Relaxed structures: VSbO5

In VSbO5, one Sb atom in 4 was replaced by Sn or Bi. All runs used one cell of 28 atoms, in which the atoms and the lattice relaxed.

VSbO5 (C2/c), relaxed in r2SCAN:
{"group": "C2/c", "cell": {"a": 7.1, "b": 8.627, "c": 7.206, "beta": 113.97}, "sites": [["O", "4e", 0, 0.0779, 0.75], ["O", "8f", 0.0754, 0.2153, 0.1082], ["O", "8f", 0.2021, 0.4492, 0.4049], ["Sb", "4a", 0, 0, 0], ["V", "4e", 0, 0.3373, 0.25]]}

VSbO5 (C2/c), relaxed in PBEsol:
{"group": "C2/c", "cell": {"a": 7.14, "b": 8.656, "c": 7.227, "beta": 114.2}, "sites": [["O", "4e", 0, 0.0804, 0.75], ["O", "8f", 0.074, 0.2157, 0.1079], ["O", "8f", 0.2017, 0.4494, 0.4033], ["Sb", "4a", 0, 0, 0], ["V", "4e", 0, 0.3372, 0.25]]}

VSbO5 (C2/c), relaxed in r2SCAN+D3(BJ)-ATM:
{"group": "C2/c", "cell": {"a": 7.044, "b": 8.602, "c": 7.179, "beta": 113.62}, "sites": [["O", "4e", 0, 0.0794, 0.75], ["O", "8f", 0.0795, 0.2148, 0.1101], ["O", "8f", 0.2014, 0.4485, 0.4084], ["Sb", "4a", 0, 0, 0], ["V", "4e", 0, 0.337, 0.25]]}

Sn substituting for Sb in VSbO5 (C2/c), 1 in 4, spin-polarized, relaxed in r2SCAN:
{"group": "P-1", "cell": {"a": 7.271, "b": 7.796, "c": 7.994, "alpha": 65.2, "beta": 86.13, "gamma": 86.34}, "sites": [["O", "2i", 0.0011, 0.1588, 0.2646], ["O", "2i", 0.0095, 0.2262, 0.6745], ["O", "2i", 0.1514, 0.4597, 0.3106], ["O", "2i", 0.2226, 0.4236, 0.9868], ["O", "2i", 0.2251, 0.5415, 0.6014], ["O", "2i", 0.2628, 0.9615, 0.9003], ["O", "2i", 0.2776, 0.0816, 0.5194], ["O", "2i", 0.348, 0.0452, 0.1987], ["O", "2i", 0.4852, 0.2838, 0.8209], ["O", "2i", 0.4965, 0.6636, 0.7594], ["Sb", "1g", 0, 0.5, 0.5], ["Sb", "2i", 0.2493, 0.2552, 0.2529], ["Sn", "1d", 0.5, 0, 0], ["V", "2i", 0.1363, 0.0236, 0.7119], ["V", "2i", 0.3581, 0.4799, 0.7889]]}

Sn substituting for Sb in VSbO5 (C2/c), 1 in 4, spin-polarized, relaxed in PBEsol:
{"group": "P-1", "cell": {"a": 7.306, "b": 7.806, "c": 8.012, "alpha": 65.49, "beta": 86.1, "gamma": 86.25}, "sites": [["O", "2i", 0.0006, 0.1602, 0.2607], ["O", "2i", 0.0069, 0.2266, 0.673], ["O", "2i", 0.1518, 0.4604, 0.3084], ["O", "2i", 0.225, 0.5378, 0.6033], ["O", "2i", 0.2267, 0.4259, 0.987], ["O", "2i", 0.2623, 0.9656, 0.897], ["O", "2i", 0.2743, 0.0801, 0.5193], ["O", "2i", 0.3489, 0.0421, 0.1998], ["O", "2i", 0.4869, 0.2841, 0.8224], ["O", "2i", 0.497, 0.664, 0.7545], ["Sb", "1g", 0, 0.5, 0.5], ["Sb", "2i", 0.2504, 0.2519, 0.2524], ["Sn", "1d", 0.5, 0, 0], ["V", "2i", 0.1345, 0.0243, 0.7116], ["V", "2i", 0.3594, 0.4796, 0.789]]}

Bi substituting for Sb in VSbO5 (C2/c), 1 in 4, relaxed in r2SCAN:
{"group": "P-1", "cell": {"a": 7.146, "b": 7.908, "c": 8.0, "alpha": 66.26, "beta": 86.24, "gamma": 85.08}, "sites": [["Bi", "1g", 0, 0.5, 0.5], ["O", "2i", 0.0027, 0.7449, 0.8493], ["O", "2i", 0.0241, 0.323, 0.7818], ["O", "2i", 0.1225, 0.2807, 0.4559], ["O", "2i", 0.2274, 0.9752, 0.4023], ["O", "2i", 0.254, 0.8996, 0.0017], ["O", "2i", 0.268, 0.5144, 0.1], ["O", "2i", 0.2707, 0.5934, 0.4973], ["O", "2i", 0.3725, 0.2022, 0.0472], ["O", "2i", 0.4743, 0.1602, 0.734], ["O", "2i", 0.4943, 0.2352, 0.3554], ["Sb", "1d", 0.5, 0, 0], ["Sb", "2i", 0.2485, 0.2447, 0.2485], ["V", "2i", 0.1266, 0.7133, 0.0373], ["V", "2i", 0.3842, 0.788, 0.4573]]}

Bi substituting for Sb in VSbO5 (C2/c), 1 in 4, relaxed in PBEsol:
{"group": "P-1", "cell": {"a": 7.196, "b": 7.932, "c": 8.0, "alpha": 66.35, "beta": 86.33, "gamma": 85.25}, "sites": [["Bi", "1g", 0, 0.5, 0.5], ["O", "2i", 0.0023, 0.7475, 0.849], ["O", "2i", 0.022, 0.3219, 0.782], ["O", "2i", 0.1236, 0.2789, 0.4579], ["O", "2i", 0.229, 0.9752, 0.4047], ["O", "2i", 0.2556, 0.8981, 0], ["O", "2i", 0.2656, 0.5144, 0.098], ["O", "2i", 0.2692, 0.5948, 0.4987], ["O", "2i", 0.3713, 0.2042, 0.0441], ["O", "2i", 0.4762, 0.1601, 0.7331], ["O", "2i", 0.4942, 0.2377, 0.3544], ["Sb", "1d", 0.5, 0, 0], ["Sb", "2i", 0.2486, 0.2445, 0.2484], ["V", "2i", 0.1269, 0.7132, 0.0368], ["V", "2i", 0.3835, 0.7882, 0.4583]]}

Bi substituting for Sb in VSbO5 (C2/c), 1 in 4, relaxed in r2SCAN+D3(BJ)-ATM:
{"group": "P-1", "cell": {"a": 7.07, "b": 7.879, "c": 8.008, "alpha": 66.26, "beta": 86.13, "gamma": 84.89}, "sites": [["Bi", "1g", 0, 0.5, 0.5], ["O", "2i", 0.0046, 0.7414, 0.8506], ["O", "2i", 0.03, 0.3249, 0.7814], ["O", "2i", 0.1205, 0.2784, 0.4566], ["O", "2i", 0.2244, 0.9744, 0.3982], ["O", "2i", 0.2491, 0.9021, 0.0067], ["O", "2i", 0.2715, 0.5156, 0.104], ["O", "2i", 0.2748, 0.5913, 0.4929], ["O", "2i", 0.3758, 0.2052, 0.0466], ["O", "2i", 0.4691, 0.1589, 0.7346], ["O", "2i", 0.4965, 0.232, 0.3568], ["Sb", "1d", 0.5, 0, 0], ["Sb", "2i", 0.2487, 0.2449, 0.2485], ["V", "2i", 0.1252, 0.7132, 0.0397], ["V", "2i", 0.3854, 0.7881, 0.455]]}
